Relaxed structures from a DFT study of one K atom on free-standing monolayer 1H-WS2 with O in place of one S of the upper face

They can include metastable forms and reference structures, such as a clean host or a free molecule. Learned potentials proposed many of the starting structures, and made any amorphous part.

A slab (KOS53W27, net moment 1 μB), relaxed in r2SCAN+rVV10:
82
Lattice="14.2655 8.2362 0 -14.2655 8.2362 0 0 0 17" pbc="T T F"
S -0.001 0.002 5.906
S -1.603 2.748 6.049
S 1.601 2.749 6.049
S 4.762 2.749 6.098
S -9.503 5.486 6.086
S -6.342 5.491 6.108
S -3.175 5.488 6.101
S -0.001 5.5 6.084
S 3.173 5.488 6.101
S 6.34 5.491 6.108
S 9.501 5.486 6.087
S -11.085 8.246 6.051
S -7.925 8.239 6.104
S -4.757 8.235 6.113
S -1.59 8.233 6.107
S 1.588 8.233 6.107
S 4.755 8.235 6.113
S 7.923 8.239 6.104
S 11.083 8.246 6.051
S -6.341 10.978 6.108
S -3.168 10.976 6.102
S -0.001 10.969 6.094
S 3.166 10.976 6.102
S 6.339 10.978 6.108
S 9.501 10.985 6.098
S -1.585 13.709 6.054
S 1.583 13.709 6.054
W -1.536 0.886 7.548
W 1.534 0.886 7.548
W -0.001 14.705 7.547
W -3.164 3.646 7.649
W -0.001 3.643 7.614
W 3.163 3.647 7.649
W -11.108 6.417 7.616
W 11.106 6.417 7.616
W -1.575 11.9 7.649
W 1.572 11.9 7.649
W 6.34 3.66 7.667
W -7.934 6.406 7.661
W -4.755 6.401 7.67
W -1.586 6.396 7.659
W 1.584 6.396 7.659
W 4.753 6.401 7.671
W 7.932 6.406 7.661
W -0.001 9.148 7.665
W -9.528 9.153 7.652
W -6.344 9.151 7.671
W -3.17 9.152 7.67
W 3.168 9.151 7.67
W 6.342 9.151 7.671
W 9.526 9.152 7.652
W -4.75 11.899 7.661
W 4.748 11.899 7.66
W 7.923 11.896 7.667
O -0.001 0.006 8.632
S -4.744 2.74 9.216
S -1.551 2.676 9.168
S 1.549 2.676 9.168
S 4.742 2.74 9.216
S -9.539 5.506 9.204
S -6.349 5.491 9.226
S -3.162 5.47 9.22
S -0.001 5.458 9.202
S 3.16 5.47 9.221
S 6.346 5.491 9.227
S 9.536 5.506 9.205
S -11.175 8.239 9.173
S -7.945 8.237 9.221
S -4.756 8.235 9.23
S -1.585 8.225 9.225
S 1.583 8.226 9.225
S 4.754 8.235 9.231
S 7.943 8.237 9.221
S 11.173 8.239 9.173
S -6.337 10.985 9.227
S -3.158 10.994 9.221
S -0.001 10.989 9.217
S 3.157 10.994 9.22
S 6.335 10.985 9.226
S -1.547 13.786 9.167
S 1.545 13.786 9.167
K 0.007 16.079 11.094

A slab (KOS53W27, net moment 1 μB), relaxed in r2SCAN+rVV10:
82
Lattice="14.2655 8.2362 0 -14.2655 8.2362 0 0 0 17" pbc="T T F"
S 14.264 8.235 5.906
S -1.581 13.712 6.047
S 1.58 13.713 6.048
S -4.765 2.751 6.098
S -1.601 2.752 6.053
S 1.599 2.754 6.054
S 4.764 2.751 6.096
S -9.503 5.487 6.086
S -6.34 5.494 6.108
S -3.177 5.491 6.104
S -0.001 5.501 6.086
S 3.175 5.492 6.103
S 6.339 5.495 6.108
S 9.501 5.487 6.085
S -11.083 8.248 6.053
S -7.926 8.243 6.103
S -4.757 8.237 6.113
S -1.588 8.237 6.107
S 1.586 8.238 6.107
S 4.755 8.238 6.113
S 7.924 8.242 6.102
S 11.082 8.249 6.052
S -6.338 10.981 6.108
S -3.169 10.98 6.101
S -0.001 10.973 6.096
S 3.167 10.98 6.102
S 6.337 10.982 6.108
W -1.534 0.886 7.548
W 1.53 0.885 7.547
W -0.001 14.699 7.547
W -0.003 3.647 7.616
W -1.578 11.911 7.648
W 1.575 11.912 7.649
W -3.155 14.649 7.615
W 3.152 14.648 7.615
W -3.169 3.648 7.652
W 3.17 3.649 7.651
W -6.343 3.663 7.667
W 6.341 3.663 7.667
W -7.933 6.412 7.661
W -4.756 6.405 7.671
W -1.584 6.401 7.66
W 1.583 6.401 7.66
W 4.755 6.405 7.67
W 7.931 6.412 7.66
W -9.523 9.158 7.651
W -6.344 9.153 7.671
W -3.169 9.155 7.67
W -0.001 9.152 7.665
W 3.167 9.155 7.67
W 6.343 9.154 7.671
W 9.522 9.155 7.65
W -4.749 11.903 7.659
W 4.748 11.904 7.66
O -0.003 16.466 8.632
S -1.551 2.68 9.171
S 1.551 2.683 9.168
S 4.746 2.74 9.218
S -9.54 5.507 9.204
S -6.348 5.495 9.227
S -3.164 5.476 9.221
S -0.001 5.461 9.204
S 3.163 5.476 9.22
S 6.347 5.495 9.226
S 9.537 5.507 9.204
S -11.173 8.24 9.168
S -7.946 8.241 9.222
S -4.756 8.238 9.231
S -1.583 8.232 9.226
S 1.582 8.233 9.225
S 4.754 8.238 9.23
S 7.945 8.241 9.222
S 11.172 8.24 9.169
S -6.334 10.989 9.226
S -3.158 11 9.22
S -0.002 10.996 9.214
S 3.157 11 9.22
S 6.333 10.989 9.226
S 9.518 10.975 9.218
S -1.543 13.793 9.169
S 1.54 13.793 9.171
K 0.078 0.376 11.094

A slab (KOS53W27, net moment 1 μB), relaxed in r2SCAN+rVV10:
82
Lattice="14.2655 8.2362 0 -14.2655 8.2362 0 0 0 17" pbc="T T F"
S -0.001 0.014 5.907
S -1.581 13.728 6.048
S 1.579 13.728 6.048
S -4.766 2.766 6.097
S -1.601 2.768 6.054
S 1.599 2.768 6.054
S 4.764 2.767 6.097
S -9.503 5.503 6.086
S -6.34 5.51 6.108
S -3.177 5.507 6.104
S -0.001 5.516 6.086
S 3.175 5.507 6.104
S 6.338 5.511 6.108
S 9.501 5.503 6.086
S -11.083 8.264 6.053
S -7.926 8.258 6.103
S -4.757 8.253 6.113
S -1.588 8.254 6.108
S 1.586 8.254 6.108
S 4.755 8.253 6.113
S 7.924 8.258 6.103
S 11.081 8.264 6.053
S -6.339 10.998 6.108
S -3.169 10.996 6.102
S -0.001 10.989 6.097
S 3.167 10.996 6.102
S 6.337 10.998 6.108
W -1.533 0.901 7.548
W 1.531 0.901 7.548
W -0.001 14.714 7.548
W -0.001 3.663 7.616
W -11.113 6.428 7.616
W 11.111 6.428 7.616
W -1.578 11.927 7.649
W 1.575 11.927 7.649
W -6.343 3.678 7.667
W -3.17 3.664 7.651
W 3.168 3.664 7.651
W 6.341 3.678 7.667
W -7.933 6.428 7.661
W -4.756 6.421 7.671
W -1.584 6.416 7.66
W 1.582 6.416 7.66
W 4.754 6.421 7.671
W 7.931 6.428 7.661
W -9.524 9.172 7.651
W -6.345 9.169 7.671
W -3.169 9.171 7.67
W -0.001 9.167 7.666
W 3.167 9.171 7.67
W 6.343 9.169 7.671
W 9.522 9.172 7.651
W -4.749 11.919 7.66
W 4.747 11.919 7.66
O -0.001 0.009 8.632
S -1.552 2.698 9.17
S 1.55 2.698 9.17
S -4.748 2.755 9.218
S 4.746 2.755 9.218
S -9.539 5.523 9.204
S -6.348 5.511 9.227
S -3.165 5.491 9.221
S -0.001 5.477 9.205
S 3.163 5.491 9.221
S 6.346 5.511 9.227
S 9.537 5.523 9.204
S -1.583 8.248 9.226
S 1.581 8.248 9.226
S -11.173 8.256 9.169
S -7.947 8.257 9.222
S -4.756 8.253 9.231
S 4.754 8.253 9.231
S 7.944 8.257 9.222
S 11.171 8.256 9.169
S -6.334 11.005 9.227
S -3.159 11.015 9.221
S -0.001 11.011 9.215
S 3.157 11.015 9.22
S 6.332 11.005 9.227
S -1.543 13.809 9.171
S 1.541 13.809 9.171
K -0.007 0.402 11.093

A slab (KOS53W27, net moment 1 μB), relaxed in r2SCAN+rVV10:
82
Lattice="14.2655 8.2362 0 -14.2655 8.2362 0 0 0 17" pbc="T T F"
K -0.001 12.781 5.674
S -0.001 0.016 8.009
S -4.764 2.759 8.194
S -1.601 2.75 8.154
S 1.598 2.751 8.154
S 4.761 2.759 8.193
S -9.501 5.5 8.186
S -6.34 5.5 8.204
S -3.174 5.494 8.198
S -0.001 5.501 8.183
S 3.171 5.494 8.198
S 6.337 5.501 8.204
S 9.498 5.5 8.186
S -7.924 8.248 8.199
S -4.757 8.243 8.208
S -1.592 8.235 8.204
S 1.589 8.235 8.204
S 4.754 8.243 8.208
S 7.921 8.248 8.2
S -11.089 8.262 8.155
S 11.086 8.263 8.155
S -6.343 10.988 8.204
S -3.173 10.986 8.198
S -0.001 10.967 8.204
S 3.17 10.986 8.198
S 6.34 10.989 8.204
S -1.592 13.734 8.17
S 1.589 13.734 8.17
W -1.531 0.891 9.663
W 1.529 0.891 9.663
W -0.002 3.648 9.718
W -3.164 3.653 9.746
W 3.161 3.654 9.746
W -11.101 6.434 9.721
W 11.098 6.434 9.721
W -9.526 9.163 9.747
W 9.523 9.162 9.747
W -1.583 11.911 9.749
W 1.58 11.911 9.749
W -0.001 14.73 9.667
W -6.341 3.67 9.762
W 6.338 3.67 9.762
W -7.931 6.418 9.757
W -4.754 6.41 9.766
W -1.586 6.4 9.756
W 1.583 6.4 9.756
W 4.751 6.41 9.766
W 7.928 6.418 9.757
W -0.001 9.145 9.763
W -6.343 9.16 9.766
W -3.17 9.161 9.765
W 3.167 9.161 9.765
W 6.341 9.16 9.766
W -4.753 11.911 9.756
W 4.75 11.911 9.756
O -0.001 0.013 10.735
S -4.744 2.748 11.314
S -1.555 2.684 11.272
S 1.552 2.685 11.272
S 4.741 2.749 11.314
S -9.535 5.517 11.305
S -6.346 5.5 11.323
S -3.162 5.477 11.318
S -0.001 5.464 11.304
S 3.16 5.476 11.318
S 6.344 5.5 11.323
S 9.532 5.517 11.305
S -7.944 8.248 11.318
S -4.756 8.244 11.326
S -1.586 8.232 11.322
S 1.584 8.232 11.322
S 4.753 8.244 11.326
S 7.942 8.248 11.318
S -11.169 8.255 11.276
S 11.166 8.255 11.276
S -6.338 10.995 11.322
S -3.161 11.005 11.318
S -0.002 10.999 11.31
S 3.158 11.005 11.317
S 6.336 10.995 11.322
S -1.548 13.797 11.268
S 1.546 13.797 11.268

A slab (KOS53W27, net moment 1 μB), relaxed in r2SCAN+rVV10:
82
Lattice="14.2655 8.2362 0 -14.2655 8.2362 0 0 0 17" pbc="T T F"
K -1.767 15.438 5.652
S -14.245 8.239 8.032
S -1.591 2.741 8.176
S 1.612 2.742 8.172
S -4.759 2.75 8.216
S -9.497 5.484 8.206
S -6.335 5.488 8.225
S -3.166 5.483 8.22
S 0.009 5.492 8.205
S 3.181 5.485 8.218
S 6.347 5.487 8.224
S -11.077 8.245 8.172
S -7.915 8.233 8.219
S -4.748 8.228 8.229
S -1.58 8.226 8.225
S 1.596 8.227 8.225
S 4.761 8.232 8.229
S 7.926 8.236 8.221
S 11.088 8.253 8.191
S -9.493 10.982 8.212
S -6.332 10.973 8.224
S -3.16 10.966 8.219
S 0.011 10.96 8.214
S 3.174 10.974 8.22
S 6.344 10.976 8.225
S -4.753 13.718 8.204
S -1.566 13.695 8.193
S 1.589 13.709 8.178
W -1.516 0.882 9.687
W 0.012 3.636 9.738
W -11.102 6.416 9.738
W -12.717 9.119 9.681
W -3.15 14.646 9.743
W 0.015 14.706 9.687
W -3.156 3.642 9.767
W 3.173 3.643 9.765
W -6.336 3.657 9.784
W -7.926 6.404 9.778
W -4.747 6.396 9.787
W -1.577 6.39 9.778
W 1.593 6.391 9.777
W 4.761 6.398 9.786
W 7.94 6.403 9.776
W -9.517 9.148 9.766
W -6.335 9.145 9.786
W -3.161 9.144 9.786
W 0.008 9.141 9.783
W 3.175 9.148 9.787
W 6.347 9.148 9.787
W 9.523 9.154 9.771
W -7.916 11.892 9.781
W -4.741 11.894 9.776
W -1.567 11.886 9.77
W 1.582 11.899 9.767
W 4.755 11.896 9.778
O -14.25 8.237 10.748
S -4.737 2.738 11.336
S -1.544 2.674 11.292
S 1.566 2.673 11.292
S -9.532 5.504 11.324
S -6.342 5.488 11.344
S -3.154 5.464 11.339
S 0.009 5.452 11.324
S 3.17 5.465 11.338
S 6.355 5.486 11.342
S -11.16 8.24 11.294
S -7.938 8.233 11.338
S -4.748 8.229 11.348
S -1.576 8.22 11.343
S 1.591 8.221 11.343
S 4.761 8.231 11.348
S 7.947 8.233 11.339
S 11.175 8.24 11.292
S -9.513 10.971 11.332
S -6.329 10.98 11.341
S -3.152 10.986 11.34
S 0.01 10.985 11.336
S 3.163 10.992 11.339
S 6.341 10.982 11.344
S -4.72 13.737 11.323
S -1.534 13.777 11.288
S 1.553 13.781 11.291

A slab (KOS53W27, net moment 1 μB), relaxed in r2SCAN+rVV10:
82
Lattice="14.2655 8.2362 0 -14.2655 8.2362 0 0 0 17" pbc="T T F"
K 0.003 2.041 5.652
S -0.002 16.453 8.034
S -1.613 2.745 8.192
S 1.611 2.746 8.193
S -6.343 5.492 8.225
S -3.18 5.491 8.221
S -0.001 5.494 8.205
S 3.178 5.491 8.221
S 6.341 5.492 8.225
S -11.088 8.243 8.178
S -7.926 8.237 8.22
S -4.758 8.234 8.23
S -1.588 8.234 8.224
S 1.586 8.234 8.225
S 4.756 8.235 8.23
S 7.924 8.237 8.22
S 11.086 8.244 8.177
S -9.496 10.984 8.215
S -6.337 10.978 8.225
S -3.17 10.976 8.219
S -0.001 10.968 8.213
S 3.168 10.976 8.219
S 6.335 10.979 8.225
S 9.494 10.983 8.215
S -4.761 13.72 8.205
S -1.579 13.707 8.172
S 1.577 13.707 8.172
S 4.758 13.72 8.206
W -0.002 3.642 9.744
W -12.738 9.108 9.687
W 12.734 9.109 9.687
W -3.152 14.644 9.738
W 3.149 14.644 9.739
W -0.001 14.69 9.682
W -3.178 3.649 9.771
W 3.178 3.65 9.771
W -7.935 6.408 9.778
W -4.759 6.403 9.787
W -1.585 6.396 9.777
W 1.584 6.396 9.777
W 4.756 6.403 9.787
W 7.933 6.408 9.778
W -6.345 9.149 9.787
W -0.002 9.147 9.782
W 6.343 9.15 9.788
W -9.524 9.152 9.767
W -3.17 9.151 9.787
W 3.168 9.151 9.787
W 9.522 9.15 9.767
W -7.922 11.896 9.783
W -4.748 11.899 9.778
W -1.578 11.905 9.766
W 1.575 11.905 9.766
W 4.746 11.9 9.778
W 7.92 11.896 9.784
O -0.002 16.46 10.748
S -1.559 2.676 11.291
S 1.557 2.677 11.29
S -6.35 5.491 11.344
S -3.167 5.474 11.34
S -0.001 5.456 11.324
S 3.165 5.473 11.34
S 6.348 5.492 11.344
S -11.169 8.238 11.292
S -7.948 8.237 11.339
S -4.758 8.234 11.348
S -1.584 8.227 11.342
S 1.582 8.228 11.342
S 4.755 8.234 11.348
S 7.946 8.237 11.339
S 11.167 8.237 11.292
S -9.517 10.971 11.337
S -6.334 10.985 11.344
S -3.159 10.995 11.338
S -0.002 10.99 11.333
S 3.156 10.995 11.338
S 6.332 10.985 11.344
S 9.515 10.971 11.336
S -4.727 13.739 11.324
S 4.724 13.74 11.324
S -1.542 13.781 11.294
S 1.54 13.782 11.294

A slab (KOS53W27, net moment 1 μB), relaxed in r2SCAN+rVV10:
82
Lattice="14.2655 8.2362 0 -14.2655 8.2362 0 0 0 17" pbc="T T F"
S 0 0.001 5.906
S -1.601 2.748 6.048
S 1.603 2.748 6.05
S 11.085 8.246 6.05
S -4.763 2.749 6.097
S 4.764 2.749 6.098
S -9.501 5.485 6.087
S -6.339 5.491 6.108
S -3.173 5.488 6.101
S 0.001 5.5 6.084
S 3.175 5.487 6.102
S 6.342 5.491 6.108
S -11.083 8.246 6.052
S -7.923 8.239 6.105
S -4.755 8.235 6.113
S -1.587 8.233 6.107
S 1.589 8.233 6.107
S 4.757 8.234 6.113
S 7.925 8.238 6.104
S -6.339 10.977 6.109
S -3.165 10.976 6.103
S 0 10.969 6.096
S 3.168 10.975 6.103
S 6.341 10.977 6.108
S -4.762 13.721 6.087
S -1.582 13.708 6.055
S 1.585 13.709 6.055
W -1.535 0.886 7.548
W 1.535 0.885 7.548
W 0.001 14.704 7.547
W -3.162 3.646 7.648
W 0 3.642 7.614
W 3.165 3.646 7.65
W -11.106 6.415 7.617
W 11.108 6.417 7.616
W -6.34 3.66 7.667
W -7.932 6.406 7.661
W -4.753 6.401 7.671
W -1.584 6.395 7.659
W 1.587 6.395 7.659
W 4.755 6.401 7.671
W 7.934 6.406 7.661
W 0.001 9.147 7.666
W -9.525 9.153 7.653
W -6.342 9.151 7.672
W -3.167 9.151 7.671
W 3.169 9.151 7.67
W 6.344 9.15 7.671
W 9.528 9.152 7.651
W -7.923 11.896 7.668
W -4.748 11.899 7.661
W -1.573 11.901 7.651
W 1.575 11.9 7.65
W 4.751 11.899 7.661
O -0.001 0.006 8.632
S -4.742 2.739 9.216
S -1.549 2.675 9.168
S 1.55 2.676 9.168
S 4.744 2.74 9.217
S -9.536 5.505 9.205
S -6.346 5.49 9.227
S -3.16 5.47 9.22
S 0.001 5.458 9.203
S 3.162 5.47 9.221
S 6.349 5.491 9.227
S 9.539 5.506 9.205
S -11.173 8.238 9.174
S -7.943 8.236 9.222
S -4.754 8.234 9.231
S -1.583 8.225 9.226
S 1.585 8.225 9.225
S 4.756 8.235 9.231
S 7.946 8.237 9.221
S 11.175 8.24 9.173
S -6.335 10.985 9.227
S -3.156 10.994 9.222
S 0 10.989 9.218
S 3.159 10.993 9.221
S 6.337 10.984 9.226
S -1.545 13.788 9.168
S 1.548 13.785 9.167
K 0.111 16.104 11.094
